Relaxed point defects in LaBiOS2 (P4/nmm)

Each is one defect in a periodic cell, named by the atoms that it adds and removes. Nearby atoms may have rearranged, and its site needn't be the most stable one. Unless it was free, the lattice is the bulk crystal's, which may come from another functional.

Bi in place of one O atom (Bi17La16O15S32, charge +3), loosely relaxed in r2SCAN+rVV10:
80
Lattice="8.062 8.062 0 -8.062 8.062 0 0 0 13.9766" pbc="T T T"
O -0.84 1.007 0.298
Bi -6.122 9.068 0.261
La 1.066 5.048 1.14
La -3.045 5.073 1.148
La -3.045 13.068 1.148
La 1.066 13.091 1.139
La -2.87 9.07 1.23
La 1.044 9.07 1.23
La 5.004 9.069 1.256
S 3.003 7.004 2.629
S -1.028 7.052 2.597
S -1.028 11.088 2.598
S 3.004 11.135 2.629
La 0.372 1.007 2.716
S 2.866 2.925 2.661
S -5.195 7.152 2.662
S -1.203 3.281 2.833
S -1.204 14.859 2.833
Bi -1.102 7.098 5.102
Bi 2.901 7.059 5.126
Bi -1.101 11.041 5.102
Bi 2.901 11.081 5.126
Bi 2.905 3.048 5.188
Bi -5.157 7.029 5.189
Bi -1.217 3.149 5.408
Bi 6.844 6.928 5.408
S -2.945 9.07 5.379
S 1.082 9.07 5.386
S 1.085 5.032 5.454
S -3.006 5.131 5.528
S 5.13 9.07 5.462
S -3.006 13.009 5.528
S 1.085 13.108 5.454
S -7.027 9.07 5.572
S -1.09 3.009 8.502
S -1.104 7.05 8.457
S 2.945 7.073 8.482
S 6.971 7.068 8.501
S -1.103 11.09 8.458
S 2.946 11.066 8.482
S 2.935 3.042 8.584
S -5.126 7.035 8.585
Bi 1.101 5.094 8.748
Bi -2.909 9.07 8.743
Bi 1.102 13.046 8.747
Bi -2.909 5.034 8.756
Bi -6.933 9.07 8.823
Bi 1.106 9.07 8.764
Bi 5.129 9.07 8.818
Bi -2.91 13.106 8.756
S 1.01 5.108 11.246
S 1.009 13.031 11.245
S -2.886 4.933 11.267
S -6.984 9.07 11.323
S -2.999 9.07 11.25
S 1.024 9.07 11.262
S 5.137 9.07 11.326
S -2.887 13.206 11.267
La 3.148 3.267 12.304
La -4.914 6.81 12.303
La -0.968 7.059 12.665
La 3.059 7.113 12.651
La 3.059 11.026 12.651
La -0.968 11.08 12.665
La -0.968 2.965 12.77
La 7.093 7.112 12.769
O 1.22 3.043 13.725
O -6.843 7.034 13.723
O -4.988 5.004 13.824
O 3.073 5.073 13.824
O -0.978 5.025 13.942
O -3.112 7.144 13.867
O 1.029 7.06 13.924
O -0.979 9.069 13.944
O -3.112 10.996 13.867
O 1.029 11.079 13.924
O -0.978 13.114 13.941
O -2.986 2.993 13.971
O 5.076 7.085 13.97
O 3.042 9.069 13.954

Bi in place of one O atom (Bi17La16O15S32, charge +5), loosely relaxed in r2SCAN+rVV10:
80
Lattice="8.062 8.062 0 -8.062 8.062 0 0 0 13.9766" pbc="T T T"
O -1.059 5.076 0.021
O 5.009 7.037 0.02
O 3.036 9.064 0.045
O 7.011 9.065 0.017
O 5.008 11.092 0.019
O -1.057 13.055 0.022
O 1.028 7.049 0.054
O 1.026 11.079 0.054
O -3.156 7.405 0.165
O -3.138 10.72 0.188
O -0.976 9.061 0.36
La -3.089 5.034 1.224
La 1.034 4.989 1.209
La 4.975 5.035 1.225
La 1.036 13.139 1.211
La 0.826 1.003 1.284
La 5.016 9.065 1.329
La 1.132 9.064 1.401
La -2.532 9.07 2.144
S -1.014 3.04 2.631
S -5.012 7.158 2.626
S -5.016 10.975 2.625
S -1.013 15.091 2.631
S 3.047 6.955 2.684
S 3.048 11.173 2.683
S -0.874 6.866 2.79
S -0.873 11.264 2.794
Bi -1.088 3.011 5.149
Bi 2.954 3.002 5.136
Bi -5.106 7.066 5.137
Bi 6.975 7.057 5.15
Bi 2.989 7.063 5.199
Bi 2.988 11.068 5.196
Bi -0.991 6.957 5.33
Bi -0.989 11.175 5.333
S 1.145 9.064 5.435
S 5.151 9.066 5.425
S -2.88 5.025 5.5
S 1.134 5.024 5.5
S -6.891 9.065 5.501
S -2.878 9.068 5.479
S -2.881 13.105 5.501
S 1.138 13.108 5.506
S -1.012 3.014 8.495
S 2.992 7.046 8.527
S -1.048 7.062 8.476
S -1.06 11.05 8.486
S 2.994 11.076 8.53
S -1.014 15.103 8.496
Bi 0.9 5.123 8.624
Bi -3.17 9.08 8.591
Bi 0.914 13.028 8.632
S -5.059 7.038 8.679
S -5.052 11.07 8.664
Bi 0.934 1.002 8.763
Bi -3.041 4.995 8.791
Bi 5.024 5.08 8.79
Bi 0.981 9.064 8.846
Bi 5.005 9.068 8.762
S 0.743 5.262 11.182
S 0.744 12.869 11.186
S -3.014 5.011 11.313
S 5.047 5.053 11.313
S -7.037 9.067 11.3
S -2.967 9.07 11.293
S 5.05 9.064 11.274
S 0.936 9.064 11.357
La 2.658 3.525 12.115
La -5.392 6.549 12.127
La -1.096 3.02 12.718
La 6.969 7.048 12.719
La 3.011 7.145 12.705
La 3.01 10.984 12.705
La -0.983 7.131 12.884
La -0.981 10.997 12.885
Bi -4.231 9.073 13.485
O 1.107 2.935 13.819
O 3.009 5.002 13.794
O -5.054 5.061 13.798
O -6.953 7.135 13.824

Bi in place of one O atom (Bi17La16O15S32, charge +4, atomic moments summing to 0.7 μB), relaxed in r2SCAN+rVV10:
80
Lattice="8.062 8.062 0 -8.062 8.062 0 0 0 13.9766" pbc="T T T"
O -1.018 9.07 0.008
O 3.071 9.07 0.02
Bi -6.424 9.07 0.068
O -0.554 1.007 0.274
La 1.055 5.081 1.148
La 1.054 13.059 1.147
La -3.04 5.062 1.166
La -3.04 13.079 1.165
La -2.931 9.07 1.277
La 1.034 9.07 1.256
La 5.053 9.07 1.264
S -1.048 7.048 2.604
S 3.03 7.022 2.627
S -1.048 11.092 2.605
S 3.03 11.118 2.627
S 2.861 2.932 2.677
S -5.201 7.144 2.677
S -1.156 3.202 2.82
S -1.156 14.937 2.821
La 0.549 1.007 2.851
Bi -1.1 7.104 5.108
Bi 2.905 7.068 5.125
Bi -1.099 11.035 5.109
Bi 2.905 11.071 5.126
Bi 2.932 3.082 5.217
Bi -5.13 6.995 5.216
Bi -1.218 3.141 5.402
S 1.09 5.036 5.449
Bi 6.844 6.935 5.402
S -2.946 9.07 5.382
S 1.079 9.07 5.375
S 1.09 13.104 5.45
S -3 5.122 5.511
S 5.131 9.07 5.501
S -3.001 13.017 5.512
S -7.009 9.069 5.641
S -1.087 3.01 8.514
S -1.114 7.05 8.457
S 2.943 7.078 8.479
S 6.975 7.065 8.515
S -1.114 11.09 8.458
S 2.944 11.059 8.478
S 2.93 3.046 8.583
S -5.131 7.031 8.583
Bi -2.908 5.031 8.729
Bi 1.096 5.113 8.738
Bi 1.097 13.026 8.738
Bi -2.908 13.108 8.73
Bi -6.917 9.069 8.765
Bi -2.922 9.07 8.753
Bi 1.107 9.069 8.769
Bi 5.135 9.069 8.826
S 1 5.155 11.24
S 1.001 12.984 11.239
S -2.901 4.94 11.25
S -7.002 9.07 11.301
S -3.047 9.07 11.267
S 1.02 9.07 11.272
S 5.16 9.07 11.34
S -2.901 13.199 11.251
La 3.143 3.334 12.304
La -4.918 6.744 12.303
La -0.972 3.071 12.677
La -0.991 7.097 12.678
La 3.062 7.142 12.664
La -0.991 11.044 12.678
La 3.063 10.998 12.664
La -0.972 15.07 12.676
O 1.181 3.148 13.701
O -6.881 6.93 13.7
O 3.092 5.115 13.835
O 3.092 13.025 13.834
O -1.007 5.068 13.931
O 1.022 7.083 13.928
O -3.195 7.174 13.882
O -3.195 10.967 13.882
O 1.023 11.057 13.928
O -1.007 13.072 13.931
O -2.916 2.96 13.967
O 5.147 7.118 13.966

Bi in place of one S atom (Bi17La16O16S31, charge -1), loosely relaxed in r2SCAN+rVV10:
80
Lattice="8.062 8.062 0 -8.062 8.062 0 0 0 13.9766" pbc="T T T"
O 1.008 3.038 -0.001
O -5.026 9.071 0.001
O 7.042 9.072 0.001
La 1.01 1.01 1.236
La -3.022 5.041 1.231
La 1.009 5.048 1.239
La 5.04 5.04 1.232
La -3.017 9.071 1.243
La 1.009 9.071 1.24
La 5.035 9.071 1.242
La 1.01 13.096 1.239
S -1.016 3.038 2.616
S 3.032 3.04 2.615
S -5.028 7.041 2.614
S -1.014 15.104 2.616
S -1.011 7.055 2.673
S 3.028 7.056 2.673
S -1.01 11.087 2.672
S 3.03 11.087 2.673
Bi -1.037 3.073 5.121
Bi 3.047 3.091 5.12
Bi -5.013 6.995 5.118
Bi -1.03 15.058 5.121
Bi -1.026 7.063 5.179
Bi 3.033 7.061 5.178
Bi -1.025 11.081 5.178
Bi 3.037 11.078 5.179
S -3.008 5.042 5.472
S 1.034 5.104 5.454
S -3 9.063 5.451
S 1.02 9.075 5.463
S 5.044 9.092 5.452
S 1.007 13.049 5.452
S -3.011 13.104 5.474
Bi 1.018 1.017 5.773
S -1.029 7.064 8.518
S 3.01 7.061 8.519
S -1.029 11.078 8.518
S 3.011 11.08 8.518
S -1.021 3.03 8.605
S 3.007 3.039 8.608
S -5.053 7.04 8.605
S 7.041 7.047 8.602
Bi -3.019 5.043 8.796
Bi 1.017 5.032 8.784
Bi -3.03 9.073 8.777
Bi 1.013 9.072 8.781
Bi 5.06 9.074 8.78
Bi -3.017 13.103 8.795
Bi 1.015 13.114 8.783
Bi 1.01 1.013 8.924
S -3.025 5.041 11.293
S 5.038 5.041 11.293
S 1.008 5.05 11.283
S -3.019 9.072 11.279
S 1.006 9.072 11.28
S 5.033 9.072 11.281
S 1.006 13.093 11.283
S 1.008 1.01 11.457
La -1.005 3.023 12.715
La 3.022 3.023 12.716
La -5.039 7.057 12.715
La -1.008 7.057 12.705
La 3.024 7.057 12.707
La 7.056 7.058 12.716
La -1.008 11.085 12.706
La 3.025 11.085 12.706
O -1.005 5.047 13.955
O 3.023 5.047 13.955
O -3.017 7.058 13.954
O 1.008 7.061 13.96
O 5.034 7.057 13.956
O -1.004 9.071 13.962
O 3.021 9.071 13.963
O -3.018 11.085 13.955
O 1.008 11.082 13.961
O 5.034 11.085 13.955
O -1.005 13.095 13.956
O 3.023 13.095 13.955
O 1.008 15.104 13.975

One O vacancy (Bi32La32O31S64, charge +2), relaxed in r2SCAN+rVV10:
159
Lattice="-16.124 0 0 0 -16.124 0 -8.062 -8.062 13.9766" pbc="T T T"
O -11.247 -13.264 -0.001
O -9.125 -11.141 0
O -15.105 -9.082 0.008
O -11.095 -9.082 0.009
O -7.068 -9.084 0.001
O -13.101 -7.056 0.007
O -9.079 -7.055 0.003
O -5.039 -7.054 0.001
O -0.998 -7.055 0.002
O -15.105 -5.028 0.01
O -11.096 -5.028 0.011
O -7.068 -5.024 0.003
O -3.009 -5.025 0.001
O -9.124 -2.969 0.002
O -5.04 -3.013 -0.001
O -0.953 -2.969 0.001
O -14.954 -0.846 0
O -11.247 -0.846 0
O -9.075 -15.117 0.067
O -1.002 -15.117 0.065
La -15.087 -11.106 1.236
La -11.116 -11.105 1.239
La -7.059 -11.098 1.243
La -3.017 -11.098 1.238
La -7.059 -7.055 1.25
La -3.018 -7.055 1.247
La -15.087 -3.004 1.24
La -11.116 -3.005 1.24
La -7.059 -3.011 1.245
La -3.019 -3.011 1.241
La -7.017 -15.117 1.271
La -3.059 -15.117 1.272
La -15.117 -7.055 1.264
La -11.085 -7.055 1.264
La -15.274 -15.117 1.429
La -10.928 -15.116 1.431
S -13.101 -17.069 2.643
S -13.103 -13.164 2.642
S -17.149 -17.146 2.687
S -9.053 -17.147 2.686
S -5.039 -17.144 2.682
S -17.148 -13.085 2.685
S -9.053 -13.084 2.686
S -5.038 -13.088 2.681
S -17.124 -9.088 2.667
S -13.102 -9.098 2.67
S -9.08 -9.088 2.667
S -5.039 -9.074 2.677
S -17.124 -5.02 2.667
S -13.102 -5.01 2.671
S -9.079 -5.022 2.669
S -5.04 -5.035 2.678
Bi -17.138 -17.14 5.207
Bi -13.102 -17.125 5.167
Bi -9.067 -17.138 5.206
Bi -5.041 -17.133 5.184
Bi -17.138 -13.094 5.205
Bi -13.102 -13.108 5.166
Bi -9.065 -13.093 5.206
Bi -5.039 -13.1 5.183
Bi -17.124 -9.07 5.161
Bi -13.102 -9.072 5.173
Bi -9.079 -9.071 5.162
Bi -5.038 -9.06 5.168
Bi -17.124 -5.038 5.161
Bi -13.102 -5.038 5.173
Bi -9.079 -5.039 5.163
Bi -5.041 -5.049 5.17
S -11.091 -19.137 5.448
S -15.119 -15.114 5.413
S -11.084 -15.116 5.413
S -15.112 -11.094 5.449
S -15.113 -7.054 5.449
S -19.141 -19.142 5.479
S -15.112 -19.137 5.455
S -7.06 -19.142 5.478
S -19.145 -15.115 5.457
S -7.058 -15.115 5.457
S -19.142 -11.088 5.48
S -11.09 -11.094 5.456
S -7.061 -11.088 5.477
S -19.149 -7.053 5.477
S -11.09 -7.053 5.451
S -7.053 -7.053 5.476
S -17.134 -17.138 8.502
S -13.099 -17.131 8.502
S -9.065 -17.137 8.501
S -5.037 -17.135 8.521
S -17.134 -13.097 8.499
S -13.1 -13.103 8.5
S -9.064 -13.096 8.502
S -5.037 -13.099 8.519
S -17.14 -9.065 8.531
S -13.1 -9.066 8.529
S -9.058 -9.066 8.525
S -17.139 -5.044 8.524
S -13.098 -5.044 8.528
S -9.058 -5.044 8.531
S -5.036 -9.073 8.566
S -5.038 -5.037 8.566
Bi -15.115 -19.155 8.817
Bi -11.084 -19.155 8.816
Bi -19.137 -19.142 8.772
Bi -7.058 -19.142 8.773
Bi -19.144 -15.115 8.795
Bi -15.104 -15.114 8.808
Bi -11.093 -15.117 8.809
Bi -7.053 -15.116 8.794
Bi -19.138 -11.09 8.773
Bi -15.114 -11.077 8.816
Bi -11.083 -11.077 8.818
Bi -7.06 -11.091 8.772
Bi -19.152 -7.053 8.81
Bi -15.115 -7.054 8.805
Bi -11.082 -7.054 8.805
Bi -7.044 -7.054 8.81
S -15.133 -19.158 11.311
S -11.068 -19.156 11.31
S -19.129 -19.131 11.292
S -7.068 -19.129 11.292
S -19.132 -15.117 11.297
S -15.118 -15.115 11.3
S -11.08 -15.116 11.3
S -7.065 -15.117 11.297
S -19.13 -11.104 11.293
S -15.131 -11.076 11.311
S -11.066 -11.076 11.312
S -7.069 -11.105 11.291
S -19.209 -7.057 11.335
S -15.143 -7.055 11.308
S -11.057 -7.056 11.308
S -6.99 -7.056 11.335
La -21.161 -21.007 12.545
La -21.162 -9.229 12.546
La -17.15 -21.194 12.738
La -13.1 -21.165 12.715
La -9.051 -21.195 12.734
La -21.162 -17.095 12.708
La -17.142 -17.136 12.735
La -13.101 -17.136 12.73
La -9.058 -17.136 12.733
La -21.162 -13.14 12.71
La -17.142 -13.096 12.737
La -13.101 -13.095 12.731
La -9.058 -13.096 12.735
La -13.1 -9.068 12.715
La -17.149 -9.041 12.738
La -9.051 -9.041 12.737
O -21.162 -19.154 13.91
O -21.163 -11.081 13.912
O -13.101 -23.179 13.975
O -23.015 -21.327 13.974
O -15.128 -21.175 13.969
O -11.072 -21.176 13.967
O -13.101 -19.157 13.975
O -9.015 -19.203 13.973
O -11.071 -17.146 13.975
O -15.128 -9.058 13.969
O -11.072 -9.058 13.969
